Relaxed surfaces of NaRhSn (P4/nmm)

Miller indices refer to the conventional cell with roughly a = 4.3 Å, c = 7.2 Å. A slab's termination, or an adsorbate's site, needn't be the most stable one. Unless it was free, the lattice is the bulk crystal's, which may come from another functional.

A (001) slab (2 Na, 2 Rh and 2 Sn atoms), relaxed in RPBE:
6
Lattice="4.4331 0 0 0 4.4331 0 0 0 19.6179" pbc="T T F"
Na 1.108 1.108 7.521
Sn 3.325 3.325 8.318
Rh 3.325 1.108 9.809
Rh 1.108 3.325 9.809
Sn 1.108 1.108 11.3
Na 3.325 3.325 12.096

A (001) slab with O added as an adsorbate (4 Na, 1 O, 4 Rh and 4 Sn atoms), relaxed in RPBE with the first 8 atoms held:
13
Lattice="4.4331 4.4331 0 -4.4331 4.4331 0 0 0 19.6179" pbc="T T F"
Na 1.108 1.108 6.271
Na 1.108 5.541 6.271
Sn -1.108 3.325 7.068
Sn 3.325 3.325 7.068
Rh -1.108 1.108 8.559
Rh -3.325 3.325 8.559
Rh 1.108 3.325 8.559
Rh -1.108 5.541 8.559
Sn 1.108 1.142 9.955
Sn 1.108 5.509 10.059
Na -1.436 3.517 11.338
Na -0.781 7.951 11.338
O -3.325 4.862 11.806

A (001) slab with O added as an adsorbate (4 Na, 1 O, 4 Rh and 4 Sn atoms), relaxed in RPBE with the first 8 atoms held:
13
Lattice="4.4331 4.4331 0 -4.4331 4.4331 0 0 0 19.6179" pbc="T T F"
Na 1.108 1.108 6.271
Na 1.108 5.541 6.271
Sn -1.108 3.325 7.068
Sn 3.325 3.325 7.068
Rh -1.108 1.108 8.559
Rh -3.325 3.325 8.559
Rh 1.108 3.325 8.559
Rh -1.108 5.541 8.559
Sn 1.125 1.125 9.956
Sn 1.092 5.525 10.054
Na -1.17 3.263 11.2
Na 3.58 3.58 11.375
O 0.764 0.764 11.858

A (001) slab with O added as an adsorbate (4 Na, 1 O, 4 Rh and 4 Sn atoms), relaxed in RPBE with the first 8 atoms held:
13
Lattice="4.4331 4.4331 0 -4.4331 4.4331 0 0 0 19.6179" pbc="T T F"
Na 1.108 1.108 6.271
Na 1.108 5.541 6.271
Sn -1.108 3.325 7.068
Sn 3.325 3.325 7.068
Rh -1.108 1.108 8.559
Rh -3.325 3.325 8.559
Rh 1.108 3.325 8.559
Rh -1.108 5.541 8.559
Sn 1.108 1.108 9.956
Sn 1.108 5.541 10.052
Na -1.108 3.325 11.257
Na 3.325 3.325 11.257
O 1.108 1.108 11.913

A (001) slab (4 Na, 4 Rh and 4 Sn atoms), relaxed in RPBE with the first 8 atoms held:
12
Lattice="4.4331 4.4331 0 -4.4331 4.4331 0 0 0 19.6179" pbc="T T F"
Na 1.108 1.108 6.271
Na 1.108 5.541 6.271
Sn -1.108 3.325 7.068
Sn 3.325 3.325 7.068
Rh -1.108 1.108 8.559
Rh -3.325 3.325 8.559
Rh 1.108 3.325 8.559
Rh -1.108 5.541 8.559
Sn -3.325 5.54 10.056
Sn 1.108 5.542 10.057
Na -1.106 3.324 10.841
Na 3.323 3.324 10.841

A (001) slab with CO added as an adsorbate (1 C, 4 Na, 1 O, 4 Rh and 4 Sn atoms), relaxed in RPBE with the first 8 atoms held:
14
Lattice="4.4331 4.4331 0 -4.4331 4.4331 0 0 0 19.6179" pbc="T T F"
Na 1.108 1.108 6.271
Na 1.108 5.541 6.271
Sn -1.108 3.325 7.068
Sn 3.325 3.325 7.068
Rh -1.108 1.108 8.559
Rh -3.325 3.325 8.559
Rh 1.108 3.325 8.559
Rh -1.108 5.541 8.559
Sn -3.324 5.539 10.051
Sn 1.109 5.544 10.051
Na 3.321 3.325 10.843
Na -1.101 3.325 10.907
C -2.209 3.325 13.367
O -2.841 3.325 14.321

A (001) slab with CO added as an adsorbate (1 C, 4 Na, 1 O, 4 Rh and 4 Sn atoms), relaxed in RPBE with the first 8 atoms held:
14
Lattice="4.4331 4.4331 0 -4.4331 4.4331 0 0 0 19.6179" pbc="T T F"
Na 1.108 1.108 6.271
Na 1.108 5.541 6.271
Sn -1.108 3.325 7.068
Sn 3.325 3.325 7.068
Rh -1.108 1.108 8.559
Rh -3.325 3.325 8.559
Rh 1.108 3.325 8.559
Rh -1.108 5.541 8.559
Sn 1.108 1.112 10.049
Sn 1.108 5.539 10.056
Na -1.118 3.328 10.861
Na -1.098 7.761 10.861
C -3.325 4.818 13.995
O 1.108 1.41 14.502
